Relaxed crystal structures

Mn2SnGe (Cmcm), relaxed in r2SCAN:
{"group": "Cmcm", "cell": {"a": 4.385, "b": 9.133, "c": 7.604}, "sites": [["Mn", "8f", 0, 0.3258, 0.0728], ["Sn", "4a", 0, 0, 0], ["Ge", "4c", 0, 0.7366, 0.25]]}

Mn2SnGe (P21), relaxed in r2SCAN:
{"group": "P2_1", "cell": {"a": 5.136, "b": 5.155, "c": 5.118, "beta": 93.75}, "sites": [["Mn", "2a", 0.1252, 0.136, 0.8733], ["Mn", "2a", 0.332, 0.8656, 0.4008], ["Ge", "2a", 0.8332, 0.8449, 0.5932], ["Sn", "2a", 0.6566, 0.1431, 0.0941]]}

Mn2SnGe (P6/mmm), relaxed in r2SCAN:
{"group": "P6/mmm", "cell": {"a": 5.169, "c": 17.935}, "sites": [["Mn", "6i", 0.5, 0, 0.1131], ["Mn", "6i", 0.5, 0, 0.3709], ["Ge", "2e", 0, 0, 0.1149], ["Ge", "2e", 0, 0, 0.3709], ["Ge", "2c", "1/3", "2/3", 0], ["Sn", "4h", "1/3", "2/3", 0.2418], ["Sn", "2d", "1/3", "2/3", 0.5]]}

Mn2SnGe (P-1), relaxed in r2SCAN:
{"group": "P-1", "cell": {"a": 7.25, "b": 7.25, "c": 25.306, "alpha": 89.24, "beta": 87.37, "gamma": 60.19}, "sites": [["Mn", "2i", 0.0095, 0.2391, 0.4499], ["Mn", "2i", 0.0251, 0.754, 0.3555], ["Mn", "2i", 0.0443, 0.2304, 0.2527], ["Mn", "2i", 0.1807, 0.9992, 0.7382], ["Mn", "2i", 0.2194, 0.7563, 0.6476], ["Mn", "2i", 0.2245, 0.3857, 0.8093], ["Mn", "2i", 0.2337, 0.0017, 0.5492], ["Mn", "2i", 0.2518, 0.7552, 0.4514], ["Mn", "2i", 0.2674, 0.9976, 0.3519], ["Mn", "2i", 0.2817, 0.7511, 0.2609], ["Mn", "2i", 0.3108, 0.338, 0.5994], ["Mn", "2i", 0.3138, 0.4067, 0.1851], ["Mn", "2i", 0.3159, 0.328, 0.7013], ["Mn", "2i", 0.3348, 0.3327, 0.4999], ["Mn", "2i", 0.3478, 0.3307, 0.4003], ["Mn", "2i", 0.3833, 0.3217, 0.2962], ["Sn", "2i", 0.0001, 0.7124, 0.9989], ["Sn", "2i", 0.0402, 0.3169, 0.1192], ["Sn", "2i", 0.0733, 0.9373, 0.1684], ["Sn", "2i", 0.209, 0.1464, 0.8905], ["Sn", "2i", 0.325, 0.8305, 0.0218], ["Sn", "2i", 0.4537, 0.263, 0.0806], ["Sn", "2i", 0.4622, 0.9935, 0.2269], ["Sn", "2i", 0.4992, 0.6168, 0.1222], ["Ge", "2i", 0.0089, 0.604, 0.4517], ["Ge", "2i", 0.0272, 0.3916, 0.3483], ["Ge", "2i", 0.035, 0.6032, 0.2571], ["Ge", "2i", 0.354, 0.6063, 0.7573], ["Ge", "2i", 0.3694, 0.0026, 0.6487], ["Ge", "2i", 0.3851, 0.6075, 0.5497], ["Ge", "2i", 0.4033, 0.9981, 0.4504], ["Ge", "2i", 0.4197, 0.602, 0.3528]]}

Mn2SnGe (P1), relaxed in r2SCAN:
{"group": "P1", "cell": {"a": 7.193, "b": 7.23, "c": 30.001, "alpha": 85.97, "beta": 91.08, "gamma": 119.9}, "sites": [["Mn", "1a", 0.333, 0.667, 0], ["Mn", "1a", 0.665, 0.3323, 0], ["Mn", "1a", 0.3242, 0.6384, 0.0837], ["Mn", "1a", 0.6582, 0.3052, 0.0838], ["Mn", "1a", 0.3195, 0.6128, 0.1677], ["Mn", "1a", 0.6462, 0.2745, 0.1677], ["Mn", "1a", 0.2956, 0.574, 0.2556], ["Mn", "1a", 0.6534, 0.2548, 0.2558], ["Mn", "1a", 0.3401, 0.6951, 0.9162], ["Mn", "1a", 0.6733, 0.3606, 0.9162], ["Mn", "1a", 0.3504, 0.7231, 0.8323], ["Mn", "1a", 0.6782, 0.3895, 0.8322], ["Mn", "1a", 0.3406, 0.7535, 0.7447], ["Mn", "1a", 0.7026, 0.419, 0.7438], ["Mn", "1a", 0.2351, 0.9858, 0.0417], ["Mn", "1a", 0.9946, 0.2282, 0.0421], ["Mn", "1a", 0.7525, 0.7438, 0.0419], ["Mn", "1a", 0.7466, 0.9579, 0.1255], ["Mn", "1a", 0.9876, 0.7145, 0.1247], ["Mn", "1a", 0.2308, 0.2014, 0.1251], ["Mn", "1a", 0.2193, 0.9321, 0.205], ["Mn", "1a", 0.9768, 0.1722, 0.2072], ["Mn", "1a", 0.7356, 0.6901, 0.207], ["Mn", "1a", 0.7288, 0.9121, 0.2906], ["Mn", "1a", 0.9762, 0.6864, 0.2845], ["Mn", "1a", 0.1903, 0.1241, 0.2864], ["Mn", "1a", 0.7626, 0.0134, 0.9581], ["Mn", "1a", 0.0032, 0.771, 0.958], ["Mn", "1a", 0.245, 0.2553, 0.9582], ["Mn", "1a", 0.2516, 0.0414, 0.875], ["Mn", "1a", 0.0096, 0.2848, 0.8752], ["Mn", "1a", 0.7662, 0.7981, 0.8746], ["Mn", "1a", 0.7759, 0.0659, 0.7938], ["Mn", "1a", 0.0159, 0.8251, 0.7944], ["Mn", "1a", 0.2589, 0.3091, 0.7945], ["Mn", "1a", 0.2354, 0.0824, 0.7151], ["Mn", "1a", 0.0143, 0.3068, 0.7155], ["Mn", "1a", 0.7973, 0.8622, 0.7116], ["Ge", "1a", 0.6004, 0.9857, 0.042], ["Ge", "1a", 0.9949, 0.5916, 0.0417], ["Ge", "1a", 0.3892, 0.38, 0.0419], ["Ge", "1a", 0.382, 0.9581, 0.1244], ["Ge", "1a", 0.9873, 0.3525, 0.1253], ["Ge", "1a", 0.5932, 0.5637, 0.1249], ["Ge", "1a", 0.5811, 0.9294, 0.2112], ["Ge", "1a", 0.9783, 0.5354, 0.2092], ["Ge", "1a", 0.374, 0.3254, 0.211], ["Ge", "1a", 0.3976, 0.0136, 0.9581], ["Ge", "1a", 0.0029, 0.4078, 0.9583], ["Ge", "1a", 0.6086, 0.6192, 0.9581], ["Ge", "1a", 0.6155, 0.0418, 0.875], ["Ge", "1a", 0.0101, 0.6467, 0.875], ["Ge", "1a", 0.4039, 0.4354, 0.8754], ["Ge", "1a", 0.4136, 0.0703, 0.7897], ["Ge", "1a", 0.0179, 0.4637, 0.7907], ["Ge", "1a", 0.6198, 0.6723, 0.7879], ["Ge", "1a", 0.3698, 0.9026, 0.296], ["Sn", "1a", 0.9769, 0.3223, 0.3181], ["Sn", "1a", 0.5547, 0.4826, 0.3103], ["Sn", "1a", 0.6045, 0.0979, 0.6869], ["Sn", "1a", 0.0311, 0.6808, 0.6812], ["Sn", "1a", 0.429, 0.5057, 0.6939], ["Sn", "1a", 0.9508, 0.8618, 0.3648], ["Sn", "1a", 0.5584, 0.9052, 0.3825], ["Sn", "1a", 0.3817, 0.2048, 0.3966], ["Sn", "1a", 0.7013, 0.0463, 0.4766], ["Sn", "1a", 0.8156, 0.4954, 0.435], ["Sn", "1a", 0.2014, 0.4874, 0.4104], ["Sn", "1a", 0.3139, 0.4284, 0.5058], ["Sn", "1a", 0.8111, 0.7203, 0.5122], ["Sn", "1a", 0.291, 0.0069, 0.5053], ["Sn", "1a", 0.909, 0.3232, 0.5567], ["Sn", "1a", 0.6392, 0.7, 0.6039], ["Sn", "1a", 0.2462, 0.7303, 0.5899], ["Sn", "1a", 0.4695, 0.2216, 0.599], ["Sn", "1a", 0.026, 0.1145, 0.634]]}

Mn2SnGe (Pmmn), relaxed in r2SCAN:
{"group": "Pmmn", "origin": 2, "cell": {"a": 3.783, "b": 5.862, "c": 6.611}, "sites": [["Mn", "4e", 0.25, 0.0029, 0.2189], ["Sn", "2a", 0.25, 0.25, 0.5749], ["Ge", "2b", 0.25, 0.75, 0.9095]]}

Mn2SnGe (P-6m2), relaxed in r2SCAN:
{"group": "P-6m2", "cell": {"a": 3.706, "c": 6.201}, "sites": [["Mn", "2g", 0, 0, 0.2268], ["Ge", "1c", "1/3", "2/3", 0], ["Sn", "1f", "2/3", "1/3", 0.5]]}

Mn2SnGe (P21/m), relaxed in r2SCAN:
{"group": "P2_1/m", "cell": {"a": 7.254, "b": 5.031, "c": 39.459, "beta": 91.95}, "sites": [["Mn", "2e", 0.0115, 0.25, 0.0783], ["Mn", "2e", 0.1076, 0.25, 0.8834], ["Mn", "2e", 0.1234, 0.25, 0.959], ["Mn", "2e", 0.169, 0.25, 0.1967], ["Mn", "2e", 0.1817, 0.25, 0.2708], ["Mn", "2e", 0.4808, 0.25, 0.9216], ["Mn", "2e", 0.5341, 0.25, 0.2379], ["Mn", "2e", 0.5674, 0.25, 0.7269], ["Mn", "2e", 0.5899, 0.25, 0.8024], ["Mn", "2e", 0.6391, 0.25, 0.0407], ["Mn", "2e", 0.6542, 0.25, 0.116], ["Mn", "2e", 0.9372, 0.25, 0.7613], ["Mn", "4f", 0.1892, 0.5009, 0.7133], ["Mn", "4f", 0.2142, 0.0007, 0.8178], ["Mn", "4f", 0.2549, 0.5002, 0.0261], ["Mn", "4f", 0.2757, 0, 0.1314], ["Sn", "2e", 0.0656, 0.25, 0.5651], ["Sn", "2e", 0.0903, 0.25, 0.4878], ["Sn", "2e", 0.3188, 0.25, 0.6556], ["Sn", "2e", 0.3998, 0.25, 0.3823], ["Sn", "2e", 0.4617, 0.25, 0.5178], ["Sn", "2e", 0.5014, 0.25, 0.3089], ["Sn", "2e", 0.6759, 0.25, 0.5823], ["Sn", "2e", 0.7899, 0.25, 0.4062], ["Sn", "2e", 0.869, 0.25, 0.6899], ["Sn", "2e", 0.9899, 0.25, 0.3429], ["Ge", "2e", 0.3049, 0.25, 0.7649], ["Ge", "2e", 0.372, 0.25, 0.0786], ["Ge", "2e", 0.4212, 0.25, 0.8598], ["Ge", "2e", 0.4445, 0.25, 0.9835], ["Ge", "2e", 0.4835, 0.25, 0.1742], ["Ge", "2e", 0.8413, 0.25, 0.9213], ["Ge", "2e", 0.9004, 0.25, 0.2345], ["Ge", "2e", 0.9132, 0.25, 0.8253], ["Ge", "2e", 0.9512, 0.25, 0.0164], ["Ge", "2e", 0.9755, 0.25, 0.1402]]}

Mn2SnGe (P21/m), relaxed in r2SCAN:
{"group": "P2_1/m", "cell": {"a": 7.27, "b": 5.006, "c": 40.523, "beta": 93.64}, "sites": [["Mn", "2e", 0.0247, 0.25, 0.0763], ["Mn", "2e", 0.0892, 0.25, 0.8864], ["Mn", "2e", 0.1173, 0.25, 0.96], ["Mn", "2e", 0.2009, 0.25, 0.1918], ["Mn", "2e", 0.2248, 0.25, 0.2641], ["Mn", "2e", 0.4689, 0.25, 0.9237], ["Mn", "2e", 0.5718, 0.25, 0.2319], ["Mn", "2e", 0.5239, 0.25, 0.7339], ["Mn", "2e", 0.5589, 0.25, 0.8075], ["Mn", "2e", 0.6461, 0.25, 0.0397], ["Mn", "2e", 0.6733, 0.25, 0.113], ["Mn", "2e", 0.8988, 0.25, 0.7672], ["Mn", "4f", 0.1453, 0.501, 0.7208], ["Mn", "4f", 0.1849, 0.0006, 0.8225], ["Mn", "4f", 0.2591, 0.5002, 0.0254], ["Mn", "4f", 0.2968, 1, 0.128], ["Sn", "2e", 0.9664, 0.25, 0.5799], ["Sn", "2e", 0.0638, 0.25, 0.514], ["Sn", "2e", 0.2666, 0.25, 0.6649], ["Sn", "2e", 0.488, 0.25, 0.377], ["Sn", "2e", 0.4533, 0.25, 0.5165], ["Sn", "2e", 0.5494, 0.25, 0.3016], ["Sn", "2e", 0.5794, 0.25, 0.5864], ["Sn", "2e", 0.8792, 0.25, 0.3962], ["Sn", "2e", 0.8191, 0.25, 0.6976], ["Sn", "2e", 0.0455, 0.25, 0.333], ["Ge", "2e", 0.2681, 0.25, 0.771], ["Ge", "2e", 0.3849, 0.25, 0.0766], ["Ge", "2e", 0.3987, 0.25, 0.8634], ["Ge", "2e", 0.442, 0.25, 0.984], ["Ge", "2e", 0.5114, 0.25, 0.1698], ["Ge", "2e", 0.8289, 0.25, 0.9233], ["Ge", "2e", 0.938, 0.25, 0.2285], ["Ge", "2e", 0.8853, 0.25, 0.8297], ["Ge", "2e", 0.954, 0.25, 0.016], ["Ge", "2e", 0.9982, 0.25, 0.1365]]}

Mn2SnGe (Imm2), relaxed in r2SCAN:
{"group": "Imm2", "cell": {"a": 5.573, "b": 8.22, "c": 9.51}, "sites": [["Mn", "4d", 0, 0.2825, 0], ["Mn", "8e", 0.2456, 0.2395, 0.2427], ["Sn", "2a", 0, 0, 0.846], ["Sn", "4d", 0, 0.1813, 0.4935], ["Ge", "2a", 0, 0, 0.1478], ["Ge", "2b", 0, 0.5, 0.1976], ["Ge", "2b", 0, 0.5, 0.8049]]}
